Relaxed structures: ScAlSe3

In ScAlSe3, one Al atom in 7 was replaced by Cd, Sn or Pb. All runs used one cell of 35 atoms, in which the atoms and the lattice relaxed.

Cd substituting for Al in ScAlSe3 (P3m1), 1 in 7, relaxed in r2SCAN+D3(BJ) (VASP):
{"group": "P3", "cell": {"a": 10.202, "c": 9.623}, "sites": [["Al", "3d", 0.1364, 0.7074, 0.595], ["Al", "3d", 0.4278, 0.1444, 0.5962], ["Cd", "1a", 0, 0, 0.6077], ["Sc", "1c", "2/3", "1/3", 0.1854], ["Sc", "3d", 0.0951, 0.4762, 0.1829], ["Sc", "3d", 0.2354, 0.1882, 0.179], ["Se", "1a", 0, 0, 0.3397], ["Se", "1b", "1/3", "2/3", 0.0376], ["Se", "1c", "2/3", "1/3", 0.6963], ["Se", "3d", 0.0484, 0.2412, 0.033], ["Se", "3d", 0.0982, 0.472, 0.6958], ["Se", "3d", 0.1412, 0.7143, 0.3512], ["Se", "3d", 0.2607, 0.2085, 0.7116], ["Se", "3d", 0.4262, 0.142, 0.3523], ["Se", "3d", 0.4785, 0.3822, 0.0385]]}

Cd substituting for Al in ScAlSe3 (P3m1), 1 in 7, relaxed in rev-vdW-DF2 (VASP):
{"group": "P3", "cell": {"a": 10.223, "c": 9.644}, "sites": [["Al", "3d", 0.1363, 0.7078, 0.5954], ["Al", "3d", 0.4273, 0.1442, 0.5966], ["Cd", "1a", 0, 0, 0.6073], ["Sc", "1c", "2/3", "1/3", 0.1842], ["Sc", "3d", 0.0951, 0.4762, 0.1816], ["Sc", "3d", 0.2354, 0.1882, 0.1777], ["Se", "1a", 0, 0, 0.3383], ["Se", "1b", "1/3", "2/3", 0.0357], ["Se", "1c", "2/3", "1/3", 0.7003], ["Se", "3d", 0.0484, 0.2412, 0.0312], ["Se", "3d", 0.0982, 0.4722, 0.7003], ["Se", "3d", 0.1411, 0.7143, 0.3495], ["Se", "3d", 0.2599, 0.2079, 0.7163], ["Se", "3d", 0.426, 0.1421, 0.3505], ["Se", "3d", 0.4787, 0.3823, 0.0367]]}

Sn substituting for Al in ScAlSe3 (P3m1), 1 in 7, spin-polarized, relaxed in r2SCAN+D3(BJ) (VASP):
{"group": "P3", "cell": {"a": 10.302, "c": 9.503}, "sites": [["Al", "3d", 0.1388, 0.7041, 0.5944], ["Al", "3d", 0.4326, 0.1441, 0.5952], ["Sc", "1c", "2/3", "1/3", 0.1817], ["Sc", "3d", 0.0959, 0.4762, 0.1797], ["Sc", "3d", 0.2395, 0.1913, 0.1765], ["Se", "1a", 0, 0, 0.3403], ["Se", "1b", "1/3", "2/3", 0.0366], ["Se", "1c", "2/3", "1/3", 0.7005], ["Se", "3d", 0.0481, 0.2388, 0.0347], ["Se", "3d", 0.0988, 0.4708, 0.6992], ["Se", "3d", 0.1415, 0.7138, 0.3505], ["Se", "3d", 0.2712, 0.2163, 0.7156], ["Se", "3d", 0.427, 0.1418, 0.3512], ["Se", "3d", 0.4792, 0.3832, 0.0371], ["Sn", "1a", 0, 0, 0.6125]]}

Sn substituting for Al in ScAlSe3 (P3m1), 1 in 7, spin-polarized, relaxed in rev-vdW-DF2 (VASP):
{"group": "P3", "cell": {"a": 10.324, "c": 9.519}, "sites": [["Al", "3d", 0.1385, 0.7047, 0.5955], ["Al", "3d", 0.4319, 0.1439, 0.596], ["Sc", "1c", "2/3", "1/3", 0.181], ["Sc", "3d", 0.096, 0.4762, 0.1791], ["Sc", "3d", 0.2397, 0.1914, 0.1742], ["Se", "1a", 0, 0, 0.3341], ["Se", "1b", "1/3", "2/3", 0.0352], ["Se", "1c", "2/3", "1/3", 0.7048], ["Se", "3d", 0.0483, 0.2396, 0.0321], ["Se", "3d", 0.0988, 0.4711, 0.704], ["Se", "3d", 0.1411, 0.714, 0.349], ["Se", "3d", 0.2702, 0.2155, 0.7217], ["Se", "3d", 0.4266, 0.1419, 0.3495], ["Se", "3d", 0.4799, 0.3839, 0.0349], ["Sn", "1a", 0, 0, 0.6102]]}

Pb substituting for Al in ScAlSe3 (P3m1), 1 in 7, relaxed in r2SCAN+D3(BJ) (VASP):
{"group": "P3", "cell": {"a": 10.314, "c": 9.574}, "sites": [["Al", "3d", 0.1351, 0.4353, 0.407], ["Al", "3d", 0.4322, 0.2875, 0.4056], ["Pb", "1a", 0, 0, 0.3753], ["Sc", "1c", "2/3", "1/3", 0.8158], ["Sc", "3d", 0.0958, 0.6195, 0.8192], ["Sc", "3d", 0.2363, 0.0477, 0.8228], ["Se", "1a", 0, 0, 0.6645], ["Se", "1b", "1/3", "2/3", 0.9624], ["Se", "1c", "2/3", "1/3", 0.3047], ["Se", "3d", 0.0485, 0.8079, 0.9666], ["Se", "3d", 0.1009, 0.6328, 0.3058], ["Se", "3d", 0.1407, 0.4273, 0.6506], ["Se", "3d", 0.286, 0.058, 0.2812], ["Se", "3d", 0.4259, 0.2847, 0.6493], ["Se", "3d", 0.4792, 0.0964, 0.9601]]}

Pb substituting for Al in ScAlSe3 (P3m1), 1 in 7, relaxed in rev-vdW-DF2 (VASP):
{"group": "P3", "cell": {"a": 10.319, "c": 9.676}, "sites": [["Al", "3d", 0.1335, 0.6996, 0.5926], ["Al", "3d", 0.4308, 0.1443, 0.5945], ["Pb", "1a", 0, 0, 0.6249], ["Sc", "1c", "2/3", "1/3", 0.1863], ["Sc", "3d", 0.0955, 0.4762, 0.1817], ["Sc", "3d", 0.2352, 0.1878, 0.1756], ["Se", "1a", 0, 0, 0.3318], ["Se", "1b", "1/3", "2/3", 0.0379], ["Se", "1c", "2/3", "1/3", 0.6958], ["Se", "3d", 0.0489, 0.2423, 0.0316], ["Se", "3d", 0.1016, 0.4681, 0.6959], ["Se", "3d", 0.1398, 0.7136, 0.3476], ["Se", "3d", 0.2886, 0.2301, 0.7231], ["Se", "3d", 0.4245, 0.1411, 0.3492], ["Se", "3d", 0.4804, 0.3833, 0.0403]]}
